Relaxed structures from a DFT study of the etch step HF(g) → F (on 1 In) + H (on 1 O) (HF splitting its H-F bond, starting over In and O) on fluorinated bixbyite In2O3(111), with 3.4 bridging F per nm²

They can include metastable forms, forms that only their symmetry keeps from distorting, and reference structures, such as a clean host or a free molecule. Many lattices were held, and may come from another functional. Learned potentials proposed many of the starting structures, and made any amorphous part.

A slab (13 F, 1 H, 48 In and 66 O atoms), relaxed in r2SCAN+rVV10 with the first 43 atoms held:
128
Lattice="14.3236 0 0 -7.1618 12.4046 0 0 0 25" pbc="T T F"
F 4.151 0.143 6.001
F 12.12 3.526 6
F 5.206 8.733 6
F -0.077 6.39 6.285
F 1.662 9.144 6.285
F -1.592 9.274 6.285
O 3.451 6.006 6.653
O -3.689 6.41 6.653
O 0.23 12.391 6.653
O 8.844 3.03 6.839
O 5.36 3.228 6.839
O 7.274 6.145 6.839
O 10.521 0.148 6.889
O 2.026 3.216 6.889
O 8.93 9.039 6.889
In -1.907 5.341 7.19
In 3.485 8.084 7.189
In -1.586 11.382 7.19
In 3.672 1.929 7.34
In 7.034 1.99 7.258
In 10.812 2.217 7.339
In 9.079 5.097 7.258
In 5.366 5.315 7.258
In 6.993 8.256 7.339
In -0.003 8.269 7.433
In 1.715 5.209 7.535
In -3.512 8.311 7.536
In 1.789 11.287 7.535
In 0.351 2.24 7.654
In -5.401 10.977 7.654
In 5.042 11.591 7.654
O 1.878 0.639 7.798
O 12.827 1.309 7.797
O 6.772 10.455 7.797
O -0.246 4.362 8.107
O 3.502 10.012 8.106
O -3.265 10.432 8.107
O 5.278 0.785 8.201
O 11.001 4.179 8.202
O 5.2 7.438 8.201
O -1.668 7.31 8.318
O 1.661 7.307 8.317
O -0.001 10.191 8.318
O 7.315 2.26 9.332
O 5.461 4.961 9.347
O 8.715 5.23 9.34
O 10.544 1.835 9.537
O 3.484 2.353 9.54
O 7.455 8.218 9.565
O 1.941 4.875 9.714
O -3.915 8.291 9.734
O 1.964 11.639 9.713
O 0.29 2.02 9.837
O -5.563 11.138 9.842
O 5.254 11.651 9.837
In 2.061 0.873 10.158
In 5.42 1.295 10.214
In 12.536 1.35 10.155
In 10.481 4.019 10.194
In 5.577 7.069 10.219
In 6.873 10.192 10.15
In -0.001 4.139 10.318
In -3.574 10.336 10.343
In 3.56 10.334 10.318
In 7.169 4.146 10.386
In 8.745 1.196 10.475
In 3.83 4.223 10.483
In 1.787 6.924 10.482
In 8.907 6.996 10.536
In -2.055 7.411 10.489
In 0.252 10.485 10.491
O -0.295 6.247 10.79
O 1.878 9.025 10.807
O -1.611 9.534 10.837
O -1.932 3.393 10.945
O 5.171 9.045 10.933
O -3.267 12.383 10.935
O 6.883 0.055 11.122
O 10.832 5.901 11.093
O 3.773 6.434 11.146
O 5.608 3.049 11.404
O 8.888 3.329 11.407
O 7.04 6.066 11.422
O 12.636 0.947 12.299
O 1.658 0.994 12.304
O 7.139 10.502 12.298
O 9.118 0.842 12.484
O 0.264 3.929 12.517
O 3.344 4.091 12.49
O 3.608 10.661 12.528
O 9.139 7.481 12.621
O -3.907 10.227 12.551
O 1.484 6.967 12.836
O -1.928 7.566 12.797
O 0.356 10.201 12.866
In -0.349 6.027 12.988
In 2.083 9.086 13.009
In -1.686 3.02 13.117
In 5.325 9.401 13.103
In -1.777 9.671 13.091
In -3.666 12.374 13.115
In -0.011 0.024 13.167
In 10.684 6.155 13.229
In 7.321 0.014 13.34
In 3.505 6.057 13.351
In 8.671 9.373 13.436
In 10.832 0.171 13.475
In 1.9 2.94 13.464
In 8.958 2.92 13.49
In 5.241 3.165 13.495
In 7.291 6.278 13.518
O -1.777 11.693 13.706
O -1.984 4.999 13.803
O 3.765 8.134 13.794
O 7.052 2.12 13.922
O 8.971 5.018 13.915
O 5.473 5.24 13.918
O 10.897 2.243 14.043
O 6.885 8.304 13.973
O 3.651 1.862 14.055
F 0.018 1.91 14.34
F -5.597 11.485 14.34
F 5.488 11.509 14.341
F 2.158 4.776 14.66
F 1.951 11.909 14.667
F -4.535 8.716 15.145
H -3.362 8.962 15.215
F -2.294 9.152 15.162

A slab (13 F, 1 H, 48 In and 66 O atoms), relaxed in r2SCAN+rVV10 with the first 43 atoms held:
128
Lattice="14.3236 0 0 -7.1618 12.4046 0 0 0 25" pbc="T T F"
F 4.151 0.143 6.001
F 12.12 3.526 6
F 5.206 8.733 6
F -0.077 6.39 6.285
F 1.662 9.144 6.285
F -1.592 9.274 6.285
O 3.451 6.006 6.653
O -3.689 6.41 6.653
O 0.23 12.391 6.653
O 8.844 3.03 6.839
O 5.36 3.228 6.839
O 7.274 6.145 6.839
O 10.521 0.148 6.889
O 2.026 3.216 6.889
O 8.93 9.039 6.889
In -1.907 5.341 7.19
In 3.485 8.084 7.189
In -1.586 11.382 7.19
In 3.672 1.929 7.34
In 7.034 1.99 7.258
In 10.812 2.217 7.339
In 9.079 5.097 7.258
In 5.366 5.315 7.258
In 6.993 8.256 7.339
In -0.003 8.269 7.433
In 1.715 5.209 7.535
In -3.512 8.311 7.536
In 1.789 11.287 7.535
In 0.351 2.24 7.654
In -5.401 10.977 7.654
In 5.042 11.591 7.654
O 1.878 0.639 7.798
O 12.827 1.309 7.797
O 6.772 10.455 7.797
O -0.246 4.362 8.107
O 3.502 10.012 8.106
O -3.265 10.432 8.107
O 5.278 0.785 8.201
O 11.001 4.179 8.202
O 5.2 7.438 8.201
O -1.668 7.31 8.318
O 1.661 7.307 8.317
O -0.001 10.191 8.318
O 7.319 2.24 9.336
O 5.457 4.932 9.326
O 8.717 5.204 9.333
O 10.555 1.848 9.546
O 3.479 2.339 9.538
O 7.445 8.222 9.53
O 1.924 4.874 9.72
O -3.905 8.281 9.716
O 1.972 11.651 9.711
O -5.561 11.141 9.845
O 5.264 11.649 9.835
O 0.289 2.037 9.852
In 12.54 1.35 10.148
In 2.058 0.874 10.17
In 5.421 1.282 10.215
In 10.489 4.047 10.214
In 5.568 7.064 10.209
In 6.881 10.185 10.159
In -0.007 4.163 10.349
In -3.578 10.327 10.329
In 3.575 10.337 10.318
In 7.157 4.127 10.383
In 8.757 1.2 10.486
In 3.825 4.215 10.468
In 1.796 6.926 10.488
In 8.888 6.982 10.456
In -2.057 7.381 10.494
In 0.271 10.483 10.483
O 1.898 9.039 10.787
O -1.604 9.522 10.814
O -0.3 6.25 10.856
O 5.185 9.042 10.943
O -3.263 12.371 10.948
O -1.931 3.398 10.966
O 6.873 0.038 11.147
O 3.788 6.409 11.122
O 10.823 5.921 11.162
O 5.601 3.031 11.4
O 8.888 3.326 11.401
O 6.993 6.029 11.39
O 12.647 0.924 12.292
O 1.657 0.986 12.321
O 7.162 10.48 12.311
O 8.971 7.535 12.444
O 9.117 0.847 12.494
O 3.314 4.064 12.461
O -3.889 10.22 12.545
O 3.63 10.664 12.528
O 0.198 3.974 12.616
O 1.58 6.985 12.752
O -1.921 7.591 12.835
O 0.377 10.188 12.851
In 2.127 9.083 12.998
In -1.764 9.666 13.012
In -1.688 2.976 13.096
In -0.276 6.11 13.112
In 5.363 9.4 13.123
In -3.653 12.355 13.122
In 7.163 12.399 13.177
In 3.515 6.049 13.338
In 10.555 6.423 13.309
In 7.327 0.001 13.351
In 10.829 0.165 13.475
In 1.892 2.942 13.489
In 8.956 2.965 13.486
In 5.23 3.158 13.484
In 7.243 6.299 13.479
In 8.719 9.33 13.471
O -2.226 4.972 13.834
O 3.814 8.134 13.79
O -1.774 11.611 13.785
O 7.054 2.116 13.912
O 8.935 5.078 13.888
O 5.457 5.228 13.899
O 3.662 1.838 14.048
O 10.9 2.242 14.035
O 6.915 8.318 14.061
F 0.022 1.876 14.35
F -5.565 11.423 14.359
F 5.499 11.513 14.352
F 2.276 4.733 14.676
H -1.854 5.183 14.722
F -4.179 8.146 14.665
F 1.949 11.894 14.668
F -0.42 6.211 15.125

A slab (13 F, 1 H, 48 In and 66 O atoms), relaxed in r2SCAN+rVV10 with the first 43 atoms held:
128
Lattice="14.3236 0 0 -7.1618 12.4046 0 0 0 25" pbc="T T F"
F 4.151 0.143 6.001
F 12.12 3.526 6
F 5.206 8.733 6
F -0.077 6.39 6.285
F 1.662 9.144 6.285
F -1.592 9.274 6.285
O 3.451 6.006 6.653
O -3.689 6.41 6.653
O 0.23 12.391 6.653
O 8.844 3.03 6.839
O 5.36 3.228 6.839
O 7.274 6.145 6.839
O 10.521 0.148 6.889
O 2.026 3.216 6.889
O 8.93 9.039 6.889
In -1.907 5.341 7.19
In 3.485 8.084 7.189
In -1.586 11.382 7.19
In 3.672 1.929 7.34
In 7.034 1.99 7.258
In 10.812 2.217 7.339
In 9.079 5.097 7.258
In 5.366 5.315 7.258
In 6.993 8.256 7.339
In -0.003 8.269 7.433
In 1.715 5.209 7.535
In -3.512 8.311 7.536
In 1.789 11.287 7.535
In 0.351 2.24 7.654
In -5.401 10.977 7.654
In 5.042 11.591 7.654
O 1.878 0.639 7.798
O 12.827 1.309 7.797
O 6.772 10.455 7.797
O -0.246 4.362 8.107
O 3.502 10.012 8.106
O -3.265 10.432 8.107
O 5.278 0.785 8.201
O 11.001 4.179 8.202
O 5.2 7.438 8.201
O -1.668 7.31 8.318
O 1.661 7.307 8.317
O -0.001 10.191 8.318
O 7.319 2.24 9.327
O 5.463 4.952 9.337
O 8.725 5.247 9.352
O 10.557 1.848 9.533
O 3.484 2.34 9.529
O 7.444 8.207 9.569
O 1.937 4.872 9.707
O -3.927 8.288 9.742
O 1.977 11.638 9.711
O 0.288 2.026 9.836
O -5.551 11.143 9.831
O 5.262 11.65 9.837
In 2.064 0.875 10.154
In 5.433 1.277 10.21
In 12.535 1.364 10.158
In 10.485 4.08 10.219
In 5.575 7.065 10.228
In 6.889 10.192 10.159
In 0.001 4.142 10.321
In -3.569 10.338 10.313
In 3.583 10.334 10.316
In 7.168 4.13 10.371
In 8.767 1.199 10.467
In 3.83 4.209 10.467
In 1.792 6.918 10.474
In -2.063 7.399 10.489
In 0.281 10.48 10.483
In 8.877 7.002 10.578
O -0.291 6.257 10.801
O 1.909 9.02 10.8
O -1.595 9.532 10.801
O -1.941 3.429 10.945
O -3.25 12.374 10.94
O 5.193 9.045 10.97
O 6.891 0.037 11.143
O 3.769 6.416 11.129
O 10.794 5.974 11.197
O 5.604 3.026 11.384
O 8.888 3.304 11.376
O 6.99 6.007 11.448
O 1.679 0.993 12.287
O 12.67 0.976 12.287
O 7.195 10.505 12.28
O 9.153 0.827 12.472
O 0.258 3.93 12.521
O 3.315 4.055 12.457
O -3.87 10.213 12.509
O 3.624 10.68 12.532
O 8.855 7.466 12.662
O 1.519 6.97 12.849
O -1.851 7.62 12.827
O 0.398 10.19 12.852
In -0.321 6.03 13.002
In 2.142 9.071 12.992
In -1.756 9.678 13.006
In -1.698 3.073 13.122
In 5.363 9.514 13.127
In -3.647 12.357 13.111
In 0.021 0.025 13.152
In 3.527 6.025 13.326
In 0.188 12.387 13.344
In -3.65 6.36 13.39
In 10.868 0.188 13.476
In 1.896 2.921 13.461
In 9.008 2.868 13.46
In 5.233 3.098 13.469
In 8.813 9.372 13.528
In 7.358 5.99 13.562
O 3.869 8.123 13.736
O -1.982 5.067 13.804
O -1.767 11.613 13.776
O 7.072 2.082 13.883
O 9.128 4.92 13.851
O 5.441 5.148 13.866
O 3.659 1.826 14.055
O 10.941 2.227 14.064
F 0.069 1.893 14.344
F -5.469 11.511 14.322
F 5.497 11.594 14.341
O 6.94 9.062 14.453
F 2.172 4.763 14.646
F -3.949 8.238 14.616
F 1.962 11.913 14.665
H 6.956 8.241 15.03
F 7.337 6.841 15.41
